Relaxed structures: Mg3HfPd4

One point defect at a time was put into Mg3HfPd4: Pd-on-Mg antisite (next to 4 Hf, 2 Mg and 8 Pd); Hf vacancy; C interstitial. The perfect cell has 32 atoms. Its lattice was held, and the atoms relaxed.

Mg3HfPd4 (I4/mmm), relaxed in r2SCAN (VASP):
{"group": "I4/mmm", "cell": {"a": 4.546, "c": 12.682}, "sites": [["Hf", "2b", 0, 0, 0.5], ["Mg", "2a", 0, 0, 0], ["Mg", "4e", 0, 0, 0.2449], ["Pd", "8g", 0, 0.5, 0.1247]]}

Mg3HfPd4 (I4/mmm), relaxed in PBEsol (VASP):
{"group": "I4/mmm", "cell": {"a": 4.528, "c": 12.616}, "sites": [["Hf", "2b", 0, 0, 0.5], ["Mg", "2a", 0, 0, 0], ["Mg", "4e", 0, 0, 0.2453], ["Pd", "8g", 0, 0.5, 0.1244]]}

A neutral Pd-on-Mg antisite (next to 4 Hf, 2 Mg and 8 Pd) in Mg3HfPd4 (I4/mmm), 32-atom cell, relaxed in r2SCAN (VASP):
{"group": "I4/mmm", "cell": {"a": 6.43, "c": 25.363}, "sites": [["Hf", "4c", 0, 0.5, 0], ["Hf", "4e", 0, 0, 0.2495], ["Mg", "2b", 0, 0, 0.5], ["Mg", "4d", 0, 0.5, 0.25], ["Mg", "4e", 0, 0, 0.1184], ["Mg", "4e", 0, 0, 0.3764], ["Mg", "8g", 0, 0.5, 0.1277], ["Pd", "2a", 0, 0, 0], ["Pd", "16m", 0.2444, 0.2444, 0.4369], ["Pd", "16m", 0.2488, 0.2488, 0.1877]]}

A neutral Pd-on-Mg antisite (next to 4 Hf, 2 Mg and 8 Pd) in Mg3HfPd4 (I4/mmm), 32-atom cell, relaxed in PBEsol (VASP):
{"group": "I4/mmm", "cell": {"a": 6.404, "c": 25.232}, "sites": [["Hf", "4c", 0, 0.5, 0], ["Hf", "4e", 0, 0, 0.2496], ["Mg", "2b", 0, 0, 0.5], ["Mg", "4d", 0, 0.5, 0.25], ["Mg", "4e", 0, 0, 0.1187], ["Mg", "4e", 0, 0, 0.3763], ["Mg", "8g", 0, 0.5, 0.1275], ["Pd", "2a", 0, 0, 0], ["Pd", "16m", 0.245, 0.245, 0.4372], ["Pd", "16m", 0.2486, 0.2486, 0.1879]]}

A neutral Hf vacancy in Mg3HfPd4 (I4/mmm), 32-atom cell, relaxed in r2SCAN (VASP):
{"group": "I4/mmm", "cell": {"a": 6.43, "c": 25.363}, "sites": [["Hf", "2b", 0, 0, 0.5], ["Hf", "4d", 0, 0.5, 0.25], ["Mg", "4c", 0, 0.5, 0], ["Mg", "4e", 0, 0, 0.1242], ["Mg", "4e", 0, 0, 0.2504], ["Mg", "4e", 0, 0, 0.3759], ["Mg", "8g", 0, 0.5, 0.1213], ["Pd", "16m", 0.2492, 0.2492, 0.187], ["Pd", "16m", 0.2492, 0.2492, 0.0603]]}

A neutral Hf vacancy in Mg3HfPd4 (I4/mmm), 32-atom cell, relaxed in PBEsol (VASP):
{"group": "I4/mmm", "cell": {"a": 6.404, "c": 25.232}, "sites": [["Hf", "2b", 0, 0, 0.5], ["Hf", "4d", 0, 0.5, 0.25], ["Mg", "4c", 0, 0.5, 0], ["Mg", "4e", 0, 0, 0.1238], ["Mg", "4e", 0, 0, 0.2504], ["Mg", "4e", 0, 0, 0.376], ["Mg", "8g", 0, 0.5, 0.1214], ["Pd", "16m", 0.2488, 0.2488, 0.06], ["Pd", "16m", 0.2491, 0.2491, 0.1871]]}

A neutral C interstitial in Mg3HfPd4 (I4/mmm), 32-atom cell, relaxed in r2SCAN (VASP):
33
Lattice="-4.5463 4.5463 0 -4.5463 -4.5463 0 0 4.5463 12.6816" pbc="T T T"
Mg -0.008 0.008 0.023
Hf -2.274 2.274 0.044
Pd -4.562 -2.235 1.593
Pd -2.311 0.015 1.593
Pd -6.87 0.006 1.66
Pd -4.553 2.323 1.66
Mg -4.573 0.027 3.106
Mg -4.586 4.586 3.122
Mg -6.83 2.283 3.238
Mg -2.284 2.284 3.251
Pd -4.554 -2.246 4.735
Pd -2.301 0.008 4.735
Pd -6.842 0.009 4.78
Pd -4.555 2.295 4.78
Hf -4.565 0.019 6.331
Mg -6.83 2.284 6.322
Mg -2.275 2.275 6.335
Hf -4.575 4.575 6.334
Pd -4.527 2.308 7.907
Pd -2.308 4.527 7.907
Pd -6.846 4.551 7.882
Pd -4.551 6.846 7.882
Mg -6.777 2.23 9.364
Mg -4.594 0.048 9.516
Mg -2.292 2.292 9.464
Mg -4.589 4.589 9.605
Pd -6.976 4.275 11.01
Pd -4.275 6.976 11.01
Pd -4.591 2.27 11.141
Pd -2.27 4.591 11.141
C -5.821 5.821 11.152
Hf -2.283 2.283 12.674
Mg -4.598 4.598 12.675

A neutral C interstitial in Mg3HfPd4 (I4/mmm), 32-atom cell, relaxed in PBEsol (VASP):
33
Lattice="-4.5285 4.5285 0 -4.5285 -4.5285 0 0 4.5285 12.616" pbc="T T T"
Mg -0.009 0.009 0.025
Hf -2.264 2.264 0.049
Pd -4.541 -2.226 1.586
Pd -6.842 0.004 1.644
Pd -2.303 0.012 1.586
Pd -4.533 2.313 1.644
Mg -4.556 0.028 3.098
Mg -4.567 4.567 3.111
Mg -6.802 2.274 3.217
Mg -2.274 2.274 3.231
Pd -4.535 -2.236 4.716
Pd -2.292 0.007 4.716
Pd -6.815 0.009 4.755
Pd -4.537 2.287 4.755
Hf -4.546 0.018 6.297
Mg -6.803 2.275 6.289
Mg -2.265 2.265 6.299
Hf -4.559 4.559 6.299
Pd -6.82 4.533 7.842
Pd -4.533 6.82 7.842
Pd -4.508 2.3 7.853
Pd -2.3 4.508 7.853
Mg -6.747 2.218 9.319
Mg -2.289 2.289 9.416
Mg -4.58 0.051 9.463
Mg -4.565 4.565 9.545
Pd -6.949 4.263 10.958
Pd -4.263 6.949 10.958
Pd -4.575 2.263 11.09
Pd -2.263 4.575 11.09
C -5.794 5.794 11.091
Hf -2.277 2.277 12.615
Mg -4.578 4.578 12.614
